Relaxed point defects in ScGa7N8 (Cm)

Each is one defect in a periodic cell, named by the atoms that it adds and removes. Nearby atoms may have rearranged, and its site needn't be the most stable one. Unless it was free, the lattice is the bulk crystal's, which may come from another functional.

One interstitial As atom (AsGa28N32Sc4, charge -3), loosely relaxed in r2SCAN:
65
Lattice="-5.2125 6.4452 5.5856 5.2125 6.4452 -5.5856 -5.2211 6.4452 -5.5887" pbc="T T T"
Ga 0.022 11.302 -8.406
N -0.671 9.761 -7.686
Ga -2.563 9.599 -7.516
Ga -2.539 12.873 -7.477
N -0.593 12.864 -7.469
Ga -2.779 16.057 -7.426
Sc -0.095 9.392 -5.764
N 2.001 6.446 -5.565
Sc 5.159 6.476 -5.605
Ga -5.178 9.617 -5.587
N -3.184 9.609 -5.616
N 1.998 9.618 -5.608
Ga 0.011 12.832 -5.602
N -3.098 12.871 -5.644
N -3.248 6.416 -5.494
Sc -5.196 12.995 -5.532
N -3.289 16.098 -5.516
Ga -5.261 16.184 -5.538
Ga -0.011 6.445 -5.376
N -5.901 11.17 -4.849
Ga -2.477 11.242 -4.76
N -0.572 11.209 -4.751
N -5.961 14.676 -4.659
Ga -2.575 8.005 -4.606
N -5.887 8.131 -4.57
Ga 2.599 8.077 -4.617
Ga -2.579 14.459 -4.635
N -5.902 17.734 -4.622
N -0.683 7.993 -4.363
Ga -4.798 11.887 -3.348
N -3.001 11.228 -2.9
Ga -0.06 11.242 -2.885
Ga -5.185 14.394 -2.868
N 1.961 4.822 -2.76
Ga -5.217 8.043 -2.767
N 1.914 7.99 -2.782
N -3.273 8.064 -2.751
N -3.181 14.551 -2.778
N -3.244 4.83 -2.748
Ga -0.024 8.042 -2.654
Ga 0.008 4.841 -2.607
N -0.679 12.842 -1.963
Ga -2.585 9.666 -1.859
Ga -2.617 12.887 -1.896
N -0.591 3.145 -1.837
Ga -2.558 3.223 -1.845
Ga -2.626 6.442 -1.848
N -0.708 6.449 -1.84
N -0.612 9.691 -1.805
Ga -7.771 12.886 -1.766
N -6.106 9.268 -1.681
As -5.95 11.221 -1.579
N -6.068 13.792 -1.28
N -3.234 6.431 0.013
N -3.173 9.68 -0.004
Sc -5.224 9.683 0.177
Ga -2.613 4.77 0.939
Ga -2.63 8.057 0.943
N -5.868 7.893 1
Ga -7.798 11.279 0.989
Ga -2.615 11.27 0.966
N -5.889 11.348 1.249
N -3.35 4.802 2.752
Ga -5.219 7.987 2.791
N -3.283 8.008 2.78

One interstitial As atom (AsGa28N32Sc4, charge -1), loosely relaxed in r2SCAN:
65
Lattice="-5.2125 6.4452 5.5856 5.2125 6.4452 -5.5856 -5.2211 6.4452 -5.5887" pbc="T T T"
Ga 0.066 11.22 -8.26
N -0.651 9.61 -7.461
Ga -2.551 12.881 -7.456
Ga -2.596 9.582 -7.404
N -0.605 12.863 -7.44
Sc 0.16 9.457 -5.571
N -3.323 9.616 -5.63
N 2.224 9.871 -5.598
Sc -5.112 12.864 -5.571
N -3.054 12.876 -5.597
Ga -5.148 16.046 -5.551
N -3.196 16.122 -5.589
Ga -0.492 6.618 -5.457
N 1.231 7.49 -5.55
Ga -2.501 11.174 -4.795
N -0.562 11.268 -4.713
Ga -2.499 14.53 -4.72
N -5.9 8.091 -4.597
Ga -2.846 8.072 -4.567
N -5.8 11.24 -4.571
N -5.773 14.501 -4.573
Ga 2.605 8.299 -4.537
N -5.694 17.559 -4.502
N -0.99 8.16 -4.412
N -3.162 11.143 -3.006
Ga 0.071 11.222 -2.89
N -3.172 14.522 -2.88
Ga 0.005 4.857 -2.776
Ga -0.025 8.046 -2.761
N -3.223 4.811 -2.727
N 1.988 4.78 -2.677
N -3.333 8.037 -2.698
Ga -5.259 8.057 -2.741
N 1.965 8.074 -2.706
Ga -5.137 11.287 -2.749
Ga -5.15 14.459 -2.73
Ga -2.394 12.83 -2.329
N -0.504 12.893 -2.12
Ga -2.519 3.201 -1.861
N -0.573 3.201 -1.888
N -0.656 6.442 -1.89
Ga -2.521 9.635 -1.882
N -5.864 9.685 -1.91
Ga -7.879 12.876 -1.873
N -5.931 12.884 -1.855
Ga -2.605 6.435 -1.846
Ga -7.797 9.702 -1.843
N -0.564 9.691 -1.819
As -3.316 12.281 -0.346
Sc -0.191 12.815 -0.055
Ga -0.051 3.23 0.009
Ga -5.168 6.449 0.012
N -3.19 6.454 0.017
N -2.997 9.529 0.021
Sc -5.071 9.864 -0.016
N -8.492 12.881 0
N -5.772 8.081 0.881
Ga -2.504 4.925 0.972
Ga -2.488 7.976 0.954
Ga -7.913 11.284 0.993
N -5.985 11.399 1.052
Ga -2.367 10.969 1.198
Ga -5.122 8.096 2.698
N -3.21 4.82 2.787
N -3.192 8.042 2.769

One interstitial As atom (AsGa28N32Sc4, charge +1), loosely relaxed in r2SCAN:
65
Lattice="-5.2125 6.4452 5.5856 5.2125 6.4452 -5.5856 -5.2211 6.4452 -5.5887" pbc="T T T"
Ga 0.002 11.242 -8.333
N -0.677 9.616 -7.514
Ga -2.603 9.646 -7.45
Ga 2.641 9.605 -7.411
N -0.586 12.843 -7.415
Ga -2.544 12.883 -7.406
Ga -5.151 9.512 -5.604
N -3.169 9.609 -5.569
Sc 0.004 9.631 -5.568
N 2.06 9.57 -5.582
N -3.204 12.867 -5.583
N -3.176 16.117 -5.558
Ga -5.167 16.179 -5.582
N 2.123 6.436 -5.476
Sc -5.277 12.885 -5.451
Ga 0.299 6.504 -4.949
N -5.874 11.038 -4.775
Ga -2.594 11.282 -4.663
N -0.667 11.339 -4.651
N -5.89 14.691 -4.697
N -5.756 7.973 -4.63
Ga -2.483 8.056 -4.586
Ga 2.745 8.058 -4.571
Ga -2.608 14.446 -4.649
N -5.788 17.708 -4.585
N -0.575 8.082 -4.38
Ga -5.187 11.076 -3.022
Ga -5.222 14.57 -2.902
Ga -5.152 7.953 -2.798
N -3.2 8.014 -2.774
Ga -0.084 11.249 -2.84
N -3.26 11.258 -2.803
N -3.267 14.474 -2.784
N -3.252 4.799 -2.698
N 2.025 4.834 -2.726
N 2.018 8.037 -2.733
Ga 0.059 8.088 -2.585
N -6.112 12.868 -2.631
Ga 0.072 4.795 -2.53
Ga -8.078 12.918 -2.388
N -5.841 9.554 -2.051
Ga -7.779 9.684 -1.871
Ga -2.591 9.662 -1.855
N -0.668 12.88 -1.947
N -0.623 3.137 -1.809
Ga -2.569 6.426 -1.831
N -0.63 6.453 -1.804
N -0.63 9.717 -1.806
Ga -2.645 12.868 -1.834
As -6.316 12.206 -0.89
Sc -10.255 12.829 -0.069
N -8.051 12.865 -0.147
Ga -5.186 6.445 0.02
N -3.192 6.438 0.041
N -3.211 9.731 -0.027
Sc -5.296 9.753 -0.029
Ga -2.581 4.739 0.872
N -5.888 8.005 0.911
Ga -2.598 8.146 0.864
Ga -2.513 11.236 1
Ga -7.747 11.171 1.114
N -5.811 11.281 1.322
N -3.346 4.731 2.688
Ga -5.308 8.069 2.726
N -3.358 8.172 2.684

One interstitial As atom (AsGa28N32Sc4, charge +3), loosely relaxed in r2SCAN:
65
Lattice="-5.2125 6.4452 5.5856 5.2125 6.4452 -5.5856 -5.2211 6.4452 -5.5887" pbc="T T T"
Ga 0.208 11.397 -8.322
N -0.689 9.661 -7.711
Ga -2.576 12.911 -7.47
N -0.604 12.903 -7.474
Ga -2.819 9.666 -7.378
Ga -4.786 16.115 -5.811
Sc -0.037 9.666 -5.67
Ga -0.039 6.533 -5.604
N 1.958 6.486 -5.609
N 2.031 9.67 -5.589
Ga -0.041 12.796 -5.61
Sc -5.225 12.942 -5.577
N -3.129 12.898 -5.597
N -2.869 16.114 -5.629
Sc -5.23 19.278 -5.574
Ga -5.23 9.667 -5.535
N -3.243 9.667 -5.535
Ga 2.629 8.068 -4.652
Ga -2.601 8.046 -4.633
N -0.663 8.047 -4.633
N -5.863 8.084 -4.646
N -5.863 11.251 -4.645
Ga -2.6 11.287 -4.633
N -0.662 11.286 -4.633
Ga -2.494 14.427 -4.618
N -5.557 14.725 -4.591
N -5.597 17.493 -4.597
As -6.6 16.09 -3.944
N -3.114 4.843 -2.763
N 1.968 8.037 -2.815
Ga -5.169 8.073 -2.841
N -3.224 8.066 -2.796
Ga 0.015 8.052 -2.831
Ga -5.169 11.258 -2.841
N -3.224 11.267 -2.797
Ga 0.016 11.278 -2.832
N -3.099 14.491 -2.76
Ga -0.066 4.879 -2.69
N 1.905 4.868 -2.728
Ga -4.987 14.37 -2.728
N -5.871 9.666 -2.089
Ga -7.766 9.666 -2.047
Ga -2.58 6.505 -1.853
N -0.665 6.505 -1.907
Ga -2.576 9.666 -1.87
N -0.568 9.665 -1.864
Ga -2.577 12.825 -1.853
N -0.664 12.823 -1.904
Ga -7.791 12.868 -1.881
N -5.816 12.873 -1.884
Ga -2.526 3.226 -1.819
N -0.592 3.224 -1.825
Sc -5.559 9.672 -0.097
N -3.434 9.672 -0.133
N -3.256 6.409 -0.021
N -8.349 12.881 -0.009
Ga -2.584 4.827 0.934
Ga -3.318 8.046 0.923
Ga -3.277 11.294 0.918
N -5.71 7.932 1.006
Ga -7.708 11.355 0.971
N -5.721 11.404 1.007
N -3.244 4.851 2.771
Ga -5.285 8.008 2.904
N -3.317 8.017 2.866

One interstitial As atom (AsGa28N32Sc4, charge +5), loosely relaxed in r2SCAN:
65
Lattice="-5.2125 6.4452 5.5856 5.2125 6.4452 -5.5856 -5.2211 6.4452 -5.5887" pbc="T T T"
Ga 0.171 11.402 -8.394
N -0.876 9.666 -7.931
Ga -2.572 12.905 -7.454
N -0.61 12.889 -7.499
Ga -2.866 9.667 -7.367
Ga -4.7 16.111 -5.859
Sc -0.093 9.666 -5.754
Ga -0.063 6.601 -5.655
Ga -0.062 12.732 -5.655
N -3.122 6.446 -5.568
N 1.93 6.531 -5.624
N 1.98 9.666 -5.598
N -3.121 12.886 -5.568
N -2.789 16.112 -5.598
Ga -5.234 9.666 -5.518
N -3.249 9.666 -5.521
Ga 2.624 8.086 -4.658
N -5.619 14.726 -4.671
N -5.621 17.497 -4.67
N -5.864 8.091 -4.626
Ga -2.605 8.07 -4.594
N -0.669 8.084 -4.645
N -5.864 11.241 -4.626
N -0.668 11.249 -4.646
Ga -2.605 11.262 -4.594
Ga -2.478 14.381 -4.584
Ga 0.042 8.049 -2.858
Ga 0.041 11.283 -2.858
N -3.141 4.841 -2.77
N 1.991 8.032 -2.807
Ga -5.152 8.071 -2.829
Ga -5.152 11.263 -2.829
Ga -5.041 14.375 -2.809
N -3.141 14.491 -2.77
N 1.907 4.857 -2.709
N -3.205 8.099 -2.723
N -3.206 11.233 -2.723
Ga -0.082 4.87 -2.644
Ga -7.732 9.667 -2.085
N -5.813 9.667 -2.038
N -0.668 6.509 -1.923
N -0.495 9.666 -1.888
N -0.669 12.823 -1.924
Ga -7.785 12.872 -1.869
N -5.824 12.89 -1.915
Ga -2.555 3.22 -1.817
N -0.618 3.221 -1.813
Ga -2.586 6.496 -1.843
Ga -2.453 9.667 -1.831
Ga -2.586 12.836 -1.843
Sc -5.742 9.667 -0.059
N -3.281 6.357 -0.038
Sc -0.005 6.465 -0.009
Sc -0.007 12.867 -0.009
N -2.923 9.666 0.286
Ga -2.588 4.801 0.928
N -5.629 7.91 0.994
Ga -3.467 7.891 0.991
Ga -7.691 11.396 1.001
N -5.63 11.423 0.995
Ga -3.468 11.442 0.99
As -1.396 9.665 1.406
N -3.222 4.856 2.779
Ga -5.295 8.017 2.942
N -3.305 8.03 2.877

One interstitial As atom (AsGa28N32Sc4, charge -2, atomic moments summing to 0.7 μB), loosely relaxed in r2SCAN:
65
Lattice="-5.2125 6.4452 5.5856 5.2125 6.4452 -5.5856 -5.2211 6.4452 -5.5887" pbc="T T T"
Ga 0.018 11.332 -8.403
N -0.693 9.812 -7.645
Ga -2.59 9.617 -7.509
Ga -2.546 12.876 -7.475
N -0.6 12.881 -7.459
Ga -2.776 16.059 -7.432
Sc -0.082 9.42 -5.73
N 2.008 6.441 -5.56
Sc 5.157 6.462 -5.599
Ga -5.178 9.592 -5.61
N -3.188 9.609 -5.614
N 2.009 9.616 -5.609
Ga 0.017 12.847 -5.597
N -3.108 12.863 -5.632
Sc -5.195 12.972 -5.577
N -3.244 6.422 -5.503
N -3.287 16.099 -5.521
Ga -5.254 16.162 -5.529
Ga 0.006 6.454 -5.374
N -5.893 11.169 -4.867
Ga -2.452 11.237 -4.776
N -0.557 11.222 -4.736
Ga -2.586 8.005 -4.6
N -5.882 8.129 -4.572
Ga 2.607 8.073 -4.614
Ga -2.581 14.464 -4.647
N -5.921 14.623 -4.611
N -5.899 17.711 -4.615
N -0.689 7.995 -4.379
Ga -4.794 11.694 -3.373
N -2.995 11.231 -2.914
Ga -0.053 11.245 -2.867
N 1.95 4.827 -2.759
N 1.912 7.992 -2.782
Ga -5.222 8.055 -2.764
N -3.277 8.066 -2.75
N -3.229 14.517 -2.794
Ga -5.209 14.567 -2.814
N -3.25 4.823 -2.749
Ga -0.024 8.046 -2.668
Ga -0.004 4.836 -2.622
N -0.687 12.845 -1.959
Ga -2.571 3.21 -1.853
Ga -2.635 6.44 -1.851
N -0.715 6.452 -1.852
Ga -2.579 9.656 -1.852
Ga -2.62 12.882 -1.883
N -0.607 3.139 -1.848
N -0.613 9.683 -1.796
Ga -7.782 12.899 -1.774
N -6.1 9.302 -1.694
As -5.959 11.27 -1.561
N -6.023 13.753 -1.334
N -3.225 6.432 0.015
N -3.153 9.667 0.004
Sc -5.212 9.683 0.166
Ga -2.627 4.773 0.937
N -5.873 7.905 0.999
Ga -2.614 8.047 0.954
Ga -7.804 11.281 0.988
Ga -2.612 11.264 0.973
N -5.891 11.349 1.236
N -3.345 4.805 2.752
Ga -5.22 7.984 2.787
N -3.282 8.017 2.784

One interstitial As atom (AsGa28N32Sc4, atomic moments summing to 0.7 μB), loosely relaxed in r2SCAN:
65
Lattice="-5.2125 6.4452 5.5856 5.2125 6.4452 -5.5856 -5.2211 6.4452 -5.5887" pbc="T T T"
Ga 0.077 11.227 -8.256
N -0.656 9.616 -7.466
Ga -2.545 12.883 -7.45
Ga -2.602 9.585 -7.399
N -0.598 12.866 -7.436
N 1.301 7.498 -5.589
Sc 0.149 9.484 -5.574
N -3.298 9.616 -5.611
N 2.211 9.866 -5.601
Sc -5.132 12.867 -5.573
N -3.069 12.877 -5.594
Ga -5.146 16.05 -5.561
N -3.194 16.121 -5.599
Ga -0.513 6.565 -5.515
Ga -2.511 11.187 -4.783
N -0.574 11.266 -4.69
Ga -2.515 14.53 -4.727
N -5.88 8.091 -4.595
Ga -2.791 8.073 -4.566
N -5.811 11.233 -4.58
N -5.802 14.519 -4.592
Ga 2.644 8.327 -4.517
N -5.671 17.571 -4.507
N -0.911 8.097 -4.441
N -3.18 11.161 -2.979
Ga 0.048 11.229 -2.865
N -3.197 14.542 -2.885
Ga 0.016 4.852 -2.778
Ga -0.011 8.037 -2.75
Ga -5.159 11.277 -2.766
Ga -5.175 14.48 -2.765
N -3.215 4.818 -2.728
N 1.996 4.785 -2.68
N -3.304 8.047 -2.707
Ga -5.237 8.055 -2.742
N 1.97 8.071 -2.715
Ga -2.447 12.857 -2.365
N -0.577 12.886 -2.062
Ga -2.511 3.214 -1.863
N -0.568 3.204 -1.879
N -0.649 6.434 -1.896
Ga -2.526 9.642 -1.869
Ga -7.803 9.705 -1.853
N -5.868 9.68 -1.919
Ga -7.874 12.877 -1.895
N -5.926 12.888 -1.886
Ga -2.595 6.438 -1.846
N -0.572 9.68 -1.823
As -3.36 12.266 -0.311
Ga -0.031 3.23 0.012
Ga -5.171 6.433 0.015
N -3.195 6.465 0.013
N -3.036 9.574 0.031
Sc -5.123 9.795 -0.005
Sc -0.112 12.829 -0.027
N -8.432 12.882 -0.002
N -5.791 8.042 0.912
Ga -2.516 4.931 0.965
Ga -2.518 7.996 0.953
Ga -7.903 11.268 0.997
N -5.969 11.367 1.043
Ga -2.329 10.973 1.219
Ga -5.145 8.083 2.729
N -3.229 4.826 2.784
N -3.213 8.043 2.775

One interstitial As atom (AsGa28N32Sc4, charge +2, atomic moments summing to 0.7 μB), loosely relaxed in r2SCAN:
65
Lattice="-5.2125 6.4452 5.5856 5.2125 6.4452 -5.5856 -5.2211 6.4452 -5.5887" pbc="T T T"
Ga 0.007 11.262 -8.327
N -0.665 9.641 -7.521
Ga -2.6 9.619 -7.437
Ga -2.557 12.861 -7.45
N -0.603 12.873 -7.433
N -2.997 6.423 -5.565
N -3.238 9.648 -5.602
Sc 0.065 9.583 -5.594
Ga -5.199 9.668 -5.577
Sc -5.182 12.869 -5.605
N -3.117 12.863 -5.602
Ga -5.204 16.094 -5.603
N -3.243 16.105 -5.614
N 2.172 9.636 -5.546
Ga -0.941 6.39 -5.39
N 2.105 6.408 -5.031
Ga -2.519 14.504 -4.794
Ga -2.539 11.236 -4.74
N -5.871 14.549 -4.662
N -5.733 8.094 -4.573
N -5.83 11.21 -4.607
N -0.602 11.297 -4.643
N -5.771 17.648 -4.594
N -0.781 8.044 -4.504
Ga -2.717 8.165 -4.518
Ga 2.804 8.172 -4.41
N -3.191 14.598 -2.979
N -3.201 11.197 -2.885
Ga -5.206 14.585 -2.905
Ga 0.048 4.824 -2.764
Ga 0.032 8.025 -2.762
Ga -5.161 11.201 -2.818
Ga 0.06 11.236 -2.84
N -3.262 4.808 -2.696
N 1.999 4.781 -2.714
Ga -5.181 8.046 -2.716
N -3.249 8.065 -2.689
N 1.993 8.074 -2.681
Ga -2.417 12.856 -2.383
Ga -7.836 12.878 -1.955
N -0.588 12.873 -1.984
Ga -2.501 3.22 -1.854
N -0.564 3.189 -1.851
Ga -2.584 6.434 -1.852
N -0.648 6.42 -1.943
N -5.875 9.664 -1.922
N -0.572 9.67 -1.866
Ga -7.808 9.7 -1.849
Ga -2.515 9.673 -1.844
N -5.764 12.842 -1.843
As -3.965 13.598 -0.761
Ga -5.166 6.411 0.007
N -3.19 6.426 0.01
Sc -5.163 9.685 -0.004
N -3.096 9.68 0.004
Sc -10.37 12.868 -0.02
Ga -2.538 4.838 0.938
N -5.801 7.981 0.939
Ga -2.58 8.043 0.914
Ga -7.923 11.122 1.07
Ga -2.481 11.138 1.079
N -5.97 11.215 1.074
N -3.204 4.827 2.778
N -3.204 8.037 2.776
Ga -5.156 8.064 2.756

One interstitial As atom (AsGa28N32Sc4, charge +4, atomic moments summing to 0.8 μB), loosely relaxed in r2SCAN:
65
Lattice="-5.2125 6.4452 5.5856 5.2125 6.4452 -5.5856 -5.2211 6.4452 -5.5887" pbc="T T T"
Ga 0.198 11.402 -8.341
N -0.74 9.664 -7.767
Ga -2.573 12.915 -7.462
N -0.606 12.899 -7.481
Ga -2.841 9.667 -7.352
Ga -4.793 16.112 -5.817
Sc -0.056 9.665 -5.691
N 1.95 6.517 -5.625
Ga -0.048 6.56 -5.624
N 2.015 9.668 -5.601
Ga -0.051 12.769 -5.627
N -3.133 12.9 -5.588
N -2.874 16.113 -5.619
Ga -5.234 9.666 -5.529
N -3.249 9.667 -5.52
Ga 2.629 8.082 -4.654
Ga -2.605 8.047 -4.616
N -5.862 8.086 -4.639
N -0.667 8.056 -4.634
N -5.862 11.247 -4.639
Ga -2.605 11.285 -4.616
N -0.668 11.275 -4.633
Ga -2.479 14.428 -4.624
N -5.643 14.729 -4.608
N -5.663 17.49 -4.609
As -6.633 16.101 -3.979
N -3.122 4.839 -2.781
N 1.98 8.039 -2.813
Ga -5.165 8.072 -2.837
N -3.219 8.075 -2.77
Ga 0.028 8.051 -2.838
Ga -5.165 11.26 -2.837
N -3.218 11.258 -2.77
Ga 0.03 11.28 -2.838
Ga -5.006 14.372 -2.752
N -3.115 14.494 -2.78
Ga -0.067 4.872 -2.682
N 1.924 4.856 -2.729
N -5.848 9.666 -2.058
Ga -7.756 9.666 -2.032
Ga -2.578 6.495 -1.861
N -0.658 6.5 -1.913
Ga -2.536 9.666 -1.858
N -0.549 9.666 -1.873
Ga -2.576 12.837 -1.862
N -0.656 12.831 -1.912
Ga -7.785 12.864 -1.876
N -5.817 12.878 -1.895
Ga -2.534 3.223 -1.827
N -0.595 3.223 -1.824
Sc -5.51 9.67 -0.087
N -3.264 6.374 -0.038
Sc -0.012 6.488 0.008
N -3.274 9.668 -0.011
Sc -0.014 12.841 0.011
N -8.349 12.879 -0.002
Ga -2.584 4.809 0.932
Ga -3.364 7.962 0.939
Ga -3.331 11.375 0.937
N -5.674 7.928 0.996
Ga -7.692 11.352 0.963
N -5.681 11.407 0.996
N -3.232 4.849 2.773
Ga -5.283 8.017 2.91
N -3.291 8.033 2.86
